Relaxed structures: Al0.875Ga0.125N/Al0.625Ga0.375N on GaN(0001)

Each layer is strained to the substrate's lattice, and an alloy is one quasirandom cell.

A superlattice of the two layers (Al38Ga10N48), relaxed in r2SCAN:
96
Lattice="6.364 0 0 -3.182 5.5114 0 0 0 29.8558" pbc="T T T"
N 1.591 0.916 0.618
N 4.773 0.915 0.624
N 0 3.675 0.682
N 3.181 3.675 0.682
Al 0.001 1.828 1.196
Al 3.181 1.828 1.196
Al -1.591 4.6 1.21
Al 1.591 4.599 1.215
N 0.002 1.831 3.1
N 3.18 1.831 3.1
N -1.591 4.598 3.105
N 1.591 4.596 3.116
Al 1.591 0.917 3.669
Al 4.773 0.922 3.665
Al -0.004 3.671 3.656
Al 3.186 3.671 3.656
N 1.591 0.916 5.576
N 4.773 0.96 5.566
N -0.038 3.653 5.555
N 3.22 3.653 5.555
Al 0.004 1.838 6.137
Al 3.178 1.838 6.137
Al -1.591 4.592 6.143
Ga 1.591 4.588 6.137
N 0.036 1.858 8.041
N 3.146 1.858 8.041
N -1.591 4.592 8.058
N 1.591 4.552 8.097
Al 1.591 0.918 8.624
Ga 4.773 0.925 8.636
Al -0.006 3.671 8.635
Al 3.188 3.671 8.635
N 1.591 0.918 10.533
N -0.003 3.672 10.541
N 3.185 3.672 10.541
N 4.773 0.92 10.598
Al 0.006 1.84 11.111
Al 3.176 1.84 11.111
Al -1.591 4.593 11.104
Al 1.591 4.585 11.108
N 0.004 1.839 13.009
N 3.178 1.839 13.009
N -1.591 4.593 13.007
N 1.591 4.588 13.01
Al 1.591 0.919 13.567
Al 4.773 0.919 13.557
Al 0 3.673 13.57
Al 3.182 3.673 13.57
N 1.591 0.92 15.462
N 4.773 0.921 15.457
N -0.001 3.672 15.47
N 3.183 3.672 15.47
Al -0.001 1.831 16.026
Al 3.183 1.831 16.026
Al -1.591 4.598 16.022
Al 1.591 4.599 16.019
N 0 1.794 17.932
N 3.182 1.794 17.932
N -1.591 4.638 17.919
N 1.591 4.638 17.917
Al 1.591 0.924 18.524
Al 4.773 0.924 18.524
Ga 0 3.673 18.514
Ga 3.182 3.673 18.514
N 1.591 0.959 20.442
N 4.773 0.959 20.442
N 0 3.638 20.473
N 3.182 3.638 20.473
Al 0 1.833 21.036
Al 3.182 1.833 21.036
Ga -1.591 4.599 21.059
Ga 1.591 4.599 21.059
N 0 1.877 22.943
N 3.182 1.877 22.943
N -1.591 4.556 23.032
N 1.591 4.555 23.032
Ga 1.591 0.929 23.576
Ga 4.773 0.929 23.575
Al 0 3.667 23.581
Al 3.182 3.667 23.581
N 1.591 0.925 25.542
N 4.773 0.924 25.542
N 0 3.665 25.494
N 3.182 3.665 25.494
Al 0 1.839 26.085
Al 3.182 1.839 26.085
Al -1.591 4.589 26.056
Al 1.591 4.589 26.055
N -0.001 1.797 27.989
N 3.183 1.797 27.989
N -1.591 4.63 27.956
N 1.591 4.631 27.956
Al 1.591 0.917 28.564
Al 4.773 0.917 28.565
Ga 0 3.675 28.573
Ga 3.182 3.675 28.573

A superlattice of the two layers (Al35Ga13N48), relaxed in r2SCAN:
96
Lattice="6.364 0 0 -3.182 5.5114 0 0 0 29.8558" pbc="T T T"
N 0.002 1.831 0.614
N 3.18 1.831 0.614
N -1.591 4.597 0.674
N 1.591 4.595 0.684
Al 1.591 0.923 1.199
Al 4.773 0.927 1.195
Al -0.004 3.665 1.196
Al 3.186 3.665 1.196
N 1.591 0.919 3.103
N 4.773 0.963 3.092
N -0.038 3.649 3.088
N 3.22 3.649 3.088
Al 0.004 1.837 3.668
Al 3.178 1.837 3.668
Al -1.591 4.592 3.666
Ga 1.591 4.589 3.66
N 0.036 1.857 5.564
N 3.146 1.857 5.564
N -1.591 4.592 5.577
N 1.591 4.552 5.616
Al 1.591 0.916 6.143
Ga 4.773 0.924 6.159
Al -0.006 3.671 6.153
Al 3.188 3.671 6.153
N 1.591 0.917 8.045
N 4.773 0.92 8.114
N -0.003 3.672 8.054
N 3.185 3.672 8.054
Al 0.007 1.839 8.621
Al 3.175 1.839 8.621
Al -1.591 4.594 8.614
Al 1.591 4.585 8.622
N 0.006 1.838 10.512
N 3.176 1.838 10.512
N -1.591 4.595 10.511
N 1.591 4.588 10.521
Al 1.591 0.919 11.074
Al 4.773 0.923 11.058
Al -0.003 3.671 11.071
Al 3.185 3.671 11.071
N 1.591 0.92 12.972
N 4.773 0.963 12.95
N -0.036 3.651 12.965
N 3.218 3.651 12.965
Al 0 1.831 13.537
Al 3.182 1.831 13.537
Al -1.591 4.598 13.533
Ga 1.591 4.599 13.535
N -0.001 1.792 15.442
N 3.183 1.792 15.442
N -1.591 4.637 15.429
N 1.591 4.637 15.485
Al 1.591 0.923 16.034
Al 4.773 0.93 16.045
Ga -0.006 3.668 16.033
Ga 3.188 3.668 16.033
N 1.591 0.96 17.95
N 4.773 0.963 17.957
N -0.003 3.637 17.985
N 3.185 3.637 17.985
Al 0.001 1.834 18.546
Al 3.181 1.834 18.546
Ga -1.591 4.6 18.569
Ga 1.591 4.599 18.563
N 0.001 1.877 20.446
N 3.181 1.877 20.446
N -1.591 4.556 20.534
N 1.591 4.555 20.531
Ga 1.591 0.928 21.073
Ga 4.773 0.928 21.07
Al 0 3.668 21.081
Al 3.182 3.668 21.081
N 1.591 0.924 23.032
N 4.773 0.924 23.03
N 0 3.667 22.988
N 3.182 3.667 22.988
Al -1.591 4.591 23.548
Al 1.591 4.591 23.548
Al 0 1.837 23.571
Al 3.182 1.837 23.571
N -1.591 4.634 25.445
N 1.591 4.635 25.445
N 0 1.796 25.466
N 3.182 1.796 25.466
Al 1.591 0.924 26.047
Al 4.773 0.923 26.049
Ga 0 3.673 26.046
Ga 3.182 3.673 26.046
N 1.591 0.962 27.958
N 4.773 0.961 27.961
N 0.001 3.635 28
N 3.181 3.635 28
Al 0.001 1.828 28.56
Al 3.181 1.828 28.56
Ga -1.591 4.604 28.573
Ga 1.591 4.602 28.578
